Relaxed surfaces of NaBaHfSbO6 (P42/mmc)

Miller indices refer to the conventional cell with roughly a = 5.7 Å, c = 16.2 Å. A slab's termination, or an adsorbate's site, needn't be the most stable one. Unless it was free, the lattice is the bulk crystal's, which may come from another functional.

A (001) slab (4 Ba, 4 Hf, 4 Na, 24 O and 4 Sb atoms), relaxed in r2SCAN with the first 20 atoms held:
40
Lattice="5.7342 0 0 0 5.7342 0 0 0 30.0504" pbc="T T F"
Na 2.867 0 11.926
O 0 0 12.046
Ba 0 2.867 12.031
O 2.867 2.867 11.957
Sb 0 0 14.032
O 1.402 1.402 14.032
O 4.332 1.402 14.032
Hf 2.867 2.867 14.032
O 1.402 4.332 14.032
O 4.332 4.332 14.032
O 0 0 16.018
Ba 2.867 0 16.034
Na 0 2.867 16.138
O 2.867 2.867 16.107
Hf 0 0 18.091
O 1.478 1.452 18.091
O 4.257 1.452 18.091
Sb 2.867 2.867 18.091
O 1.478 4.282 18.091
O 4.257 4.282 18.091
O 0 0 7.922
Ba 0 2.867 7.855
O 2.867 2.867 7.989
Na 2.867 0 8.392
Hf 0 0 9.885
Sb 2.867 2.867 9.93
O 1.449 1.482 9.989
O 4.286 1.482 9.989
O 1.449 4.252 9.989
O 4.286 4.252 9.989
Na 0 2.867 20.087
O 2.867 2.867 20.123
O 0 0 20.183
Ba 2.867 0 20.162
Sb 0 0 22.121
Hf 2.867 2.867 22.082
O 1.424 1.401 22.213
O 4.31 1.401 22.213
O 1.424 4.333 22.213
O 4.31 4.333 22.213

A (114) slab (16 Ba, 16 Hf, 16 Na, 96 O and 16 Sb atoms), relaxed in r2SCAN with the first 64 atoms held:
160
Lattice="8.1094 0 0 0 22.9495 0 0 0 27.2135" pbc="T T F"
Na 2.027 8.559 12.119
Na 6.082 20.033 12.119
Hf 0 0.006 12.172
O 2.071 0.006 12.172
Sb 4.055 0.006 12.172
O 6.038 0.006 12.172
Ba 2.027 2.855 12.153
Na 6.082 2.929 12.226
Hf 0 5.744 12.172
O 2.071 5.731 12.185
Sb 4.055 5.744 12.172
O 6.038 5.757 12.16
Ba 6.082 8.632 12.192
Hf 0 11.481 12.172
O 2.071 11.481 12.172
Sb 4.055 11.481 12.172
O 6.038 11.481 12.172
Ba 6.082 14.33 12.153
Na 2.027 14.404 12.226
Hf 0 17.218 12.172
O 2.071 17.231 12.16
Sb 4.055 17.218 12.172
O 6.038 17.206 12.185
Ba 2.027 20.107 12.192
O 4.055 1.412 13.576
O 0 1.474 13.639
O 0.018 4.28 13.638
O 4.037 4.342 13.576
O 4.055 7.147 13.575
O 0 7.21 13.637
O 0 10.017 13.638
O 4.055 10.079 13.576
O 0 12.949 13.639
O 4.055 12.886 13.576
O 4.073 15.817 13.576
O 8.091 15.754 13.638
O 4.055 18.622 13.575
O 0 18.685 13.637
O 0 21.492 13.638
O 4.055 21.554 13.576
Sb 0 2.878 15.041
O 1.983 2.891 15.028
Hf 4.055 2.878 15.041
Na 6.082 5.693 14.987
Sb 0 8.615 15.041
O 1.983 8.615 15.041
Hf 4.055 8.615 15.041
O 6.126 8.615 15.041
Ba 2.027 11.464 15.021
Sb 0 14.353 15.041
Hf 4.055 14.353 15.041
O 6.126 14.366 15.028
Na 2.027 17.168 14.987
Sb 0 20.09 15.041
O 1.983 20.09 15.041
Hf 4.055 20.09 15.041
O 6.126 20.09 15.041
Ba 6.082 22.939 15.021
Na 2.027 0.063 15.095
O 6.126 2.865 15.054
Ba 2.027 5.767 15.061
Na 6.082 11.538 15.095
O 1.983 14.34 15.054
Ba 6.082 17.241 15.061
O 0.118 1.416 7.986
O 0.143 4.388 8.023
O 0.023 7.156 7.989
O 7.996 10.117 8.023
O 7.992 12.891 7.986
O 7.967 15.863 8.023
O 8.087 18.631 7.989
O 0.114 21.591 8.023
Ba 6.356 5.709 8.727
Ba 1.753 17.184 8.727
Ba 6.394 0.051 8.768
Ba 1.715 11.526 8.768
O 5.927 2.885 8.881
O 2.183 14.36 8.881
Na 1.525 0.016 9.07
Sb 0.137 2.888 9.145
Na 1.483 5.849 9.095
O 2.109 8.69 9.076
Na 6.585 11.491 9.07
Sb 7.973 14.363 9.145
Na 6.626 17.324 9.095
O 6.001 20.165 9.076
O 2.181 2.856 9.233
O 5.917 8.527 9.15
Sb 8.083 8.624 9.155
O 5.929 14.331 9.233
O 2.192 20.002 9.15
Sb 0.027 20.099 9.155
Hf 4.11 2.876 9.572
Hf 3.994 8.614 9.57
Hf 3.999 14.351 9.572
Hf 4.115 20.089 9.57
O 0.011 1.506 10.712
O 0.001 4.218 10.739
O 8.08 7.243 10.723
O 8.081 9.963 10.745
O 4.059 10.119 10.748
O 8.098 12.98 10.712
O 8.108 15.693 10.739
O 0.029 18.718 10.723
O 0.028 21.438 10.745
O 4.051 21.594 10.748
O 4.14 1.381 10.764
O 4.14 4.375 10.762
O 3.964 7.126 10.77
O 3.969 12.856 10.764
O 3.969 15.85 10.762
O 4.145 18.601 10.77
O 0.09 1.496 16.443
O 8.024 7.24 16.45
O 8.019 12.971 16.443
O 0.086 18.715 16.45
O 4.084 1.378 16.49
O 8.024 4.247 16.452
O 4.053 4.403 16.475
O 4.044 7.116 16.501
O 0.004 9.978 16.465
O 4.026 10.133 16.469
O 4.025 12.853 16.49
O 0.085 15.722 16.452
O 4.056 15.878 16.475
O 4.066 18.591 16.501
O 8.105 21.452 16.465
O 4.083 21.608 16.469
Hf 0.06 0.008 17.643
Hf 8.054 5.745 17.642
Hf 8.049 11.483 17.643
Hf 0.055 17.22 17.642
O 1.874 5.766 17.981
O 6.236 17.241 17.981
O 6.247 0.095 18.063
Na 2.572 2.773 18.118
Sb 3.918 5.734 18.068
Na 2.53 8.605 18.143
O 6.163 11.406 18.138
Sb 4.028 11.472 18.058
O 1.862 11.57 18.063
Na 5.538 14.248 18.118
Sb 4.191 17.209 18.068
Na 5.58 20.08 18.143
O 1.946 22.881 18.138
Sb 4.082 22.947 18.058
O 6.237 5.737 18.332
O 1.872 17.211 18.332
Ba 5.77 8.571 18.446
Ba 2.34 20.046 18.446
Ba 5.808 2.913 18.487
Ba 2.301 14.387 18.487
O 4.032 1.466 19.225
O 3.912 4.233 19.191
O 3.937 7.205 19.227
O 3.941 9.98 19.191
O 4.078 12.941 19.225
O 4.198 15.708 19.191
O 4.172 18.68 19.227
O 4.168 21.455 19.191

A (001) slab (4 Ba, 4 Hf, 4 Na, 24 O and 4 Sb atoms), relaxed in r2SCAN with the first 20 atoms held:
40
Lattice="5.7342 0 0 0 5.7342 0 0 0 30.0831" pbc="T T F"
Sb 0 0 11.959
O 1.402 1.402 11.959
O 4.332 1.402 11.959
Hf 2.867 2.867 11.959
O 1.402 4.332 11.959
O 4.332 4.332 11.959
O 0 0 13.945
Ba 2.867 0 13.961
O 2.867 2.867 14.034
Na 0 2.867 14.065
Hf 0 0 16.018
O 1.478 1.452 16.018
O 4.257 1.452 16.018
Sb 2.867 2.867 16.018
O 1.478 4.282 16.018
O 4.257 4.282 16.018
Na 0 2.867 17.972
O 2.867 2.867 18.003
O 0 0 18.091
Ba 2.867 0 18.076
O 1.447 1.461 7.847
O 4.288 1.461 7.847
O 1.447 4.273 7.847
O 4.288 4.273 7.847
Sb 2.867 2.867 7.932
Hf 0 0 7.973
Na 2.867 0 9.82
O 0 0 9.927
Ba 0 2.867 9.929
O 2.867 2.867 9.868
Sb 0 0 20.122
O 1.402 1.401 20.068
O 4.332 1.401 20.068
O 1.402 4.333 20.068
O 4.332 4.333 20.068
Hf 2.867 2.867 20.168
Na 2.867 0 21.747
O 0 0 22.065
O 2.867 2.867 22.131
Ba 0 2.867 22.158

A (111) slab (12 Ba, 12 Hf, 12 Na, 72 O and 12 Sb atoms), relaxed in r2SCAN with the first 49 atoms held:
120
Lattice="8.1094 0 0 4.0547 16.7353 0 0 0 27.1633" pbc="T T F"
O 8.109 0.046 11.395
Na 2.027 8.298 11.367
Ba 6.082 8.399 11.392
O 8.109 16.696 11.374
O 4.055 10.352 11.834
O 1.983 1.973 11.877
Hf 4.055 1.973 11.877
O 6.126 1.973 11.877
Sb 8.109 1.973 11.877
O 8.109 10.33 11.919
O 8.109 3.9 12.358
O 4.055 3.987 12.379
Ba 10.137 12.283 12.362
Na 6.082 12.384 12.387
O 6.038 5.916 12.843
O 8.128 14.29 12.817
O 2.071 5.907 12.878
Sb 4.055 5.912 12.86
Hf 8.109 5.912 12.86
O 4.037 14.269 12.903
O 4.055 7.837 13.341
Na 6.082 16.175 13.333
O 8.109 7.923 13.362
Ba 10.137 16.276 13.359
O 8.109 1.493 13.801
Hf 4.055 9.85 13.844
O 6.126 9.85 13.844
Sb 8.109 9.85 13.844
O 10.093 9.85 13.844
O 4.055 1.472 13.886
Ba 2.027 3.424 14.329
O 8.109 11.777 14.325
O 4.055 11.863 14.346
Na 6.082 3.525 14.354
O 4.037 5.431 14.784
Sb 4.055 13.788 14.827
O 6.038 13.784 14.845
Hf 8.109 13.788 14.827
O 10.181 13.792 14.809
O 8.128 5.41 14.87
Na 6.082 7.316 15.3
Ba 2.027 7.417 15.326
O 4.055 15.713 15.308
O 8.109 15.799 15.329
O 2.071 0.991 15.811
Sb 4.055 0.991 15.811
O 6.038 0.991 15.811
Hf 8.109 0.991 15.811
O 8.109 9.369 15.768
O 1.2 2.049 7.36
O 6.063 2.681 7.91
Sb 4.114 3.073 7.884
Hf 7.99 3.13 8.086
O 4.041 11.555 8.096
O 8.14 11.713 8.063
O 8.137 5.121 8.18
O 4.213 4.964 8.332
Ba 6.074 13.201 8.302
Na 10.172 12.786 8.424
O 1.993 6.875 8.826
O 4.17 15.249 8.918
Hf 3.989 6.902 9.026
O 6.163 6.865 8.986
Sb 8.152 6.878 9.015
O 8.023 15.239 8.982
Na 10.133 16.368 9.105
Ba 1.982 0.367 9.262
O 8.142 8.744 9.395
O 4.062 8.831 9.474
O 3.906 2.597 9.804
Hf 8.136 10.805 9.783
Sb 4.055 10.792 9.859
O 6.046 10.779 9.946
O 8.206 2.628 9.97
O 10.19 10.827 10.005
Ba 6.034 4.413 10.434
O 4.106 12.719 10.48
O 8.059 12.794 10.507
Na 2.037 4.334 10.73
O 8.157 6.294 10.848
Hf 4.073 14.736 10.833
O 4.034 6.343 10.911
O 10.086 14.744 10.897
O 6.123 14.762 10.943
Sb 8.091 14.752 10.868
O 4.142 9.219 15.851
O 4.134 2.975 16.196
O 7.991 3.075 16.214
Na 10.107 11.72 16.207
Ba 6.058 11.367 16.276
O 4.018 13.101 16.709
Hf 4.09 4.839 16.839
O 1.995 4.888 16.772
Sb 8.089 4.931 16.809
O 6.119 5.223 16.753
O 8.122 13.049 16.759
O 8.261 6.888 17.448
O 4.024 0.7 17.744
Sb 4.056 8.884 17.739
Hf 8.144 8.945 17.665
O 8.195 0.785 17.804
O 3.894 6.951 17.772
O 10.17 8.911 17.811
Na 1.968 2.37 17.888
O 6.065 8.577 17.925
Ba 6.041 15.542 17.872
Ba 6.114 2.256 18.302
Na 10.056 15.358 18.333
O 4.225 10.588 18.516
O 7.943 10.75 18.489
O 8.002 4.469 18.703
O 10.059 12.465 18.735
O 6.094 12.723 18.678
Sb 8.105 12.71 18.653
Hf 3.966 12.775 18.652
O 4.281 4.416 18.76
Na 2.027 5.808 18.872
Ba 6.075 6.153 19.227
O 3.948 14.561 19.236
O 8.152 14.442 19.366
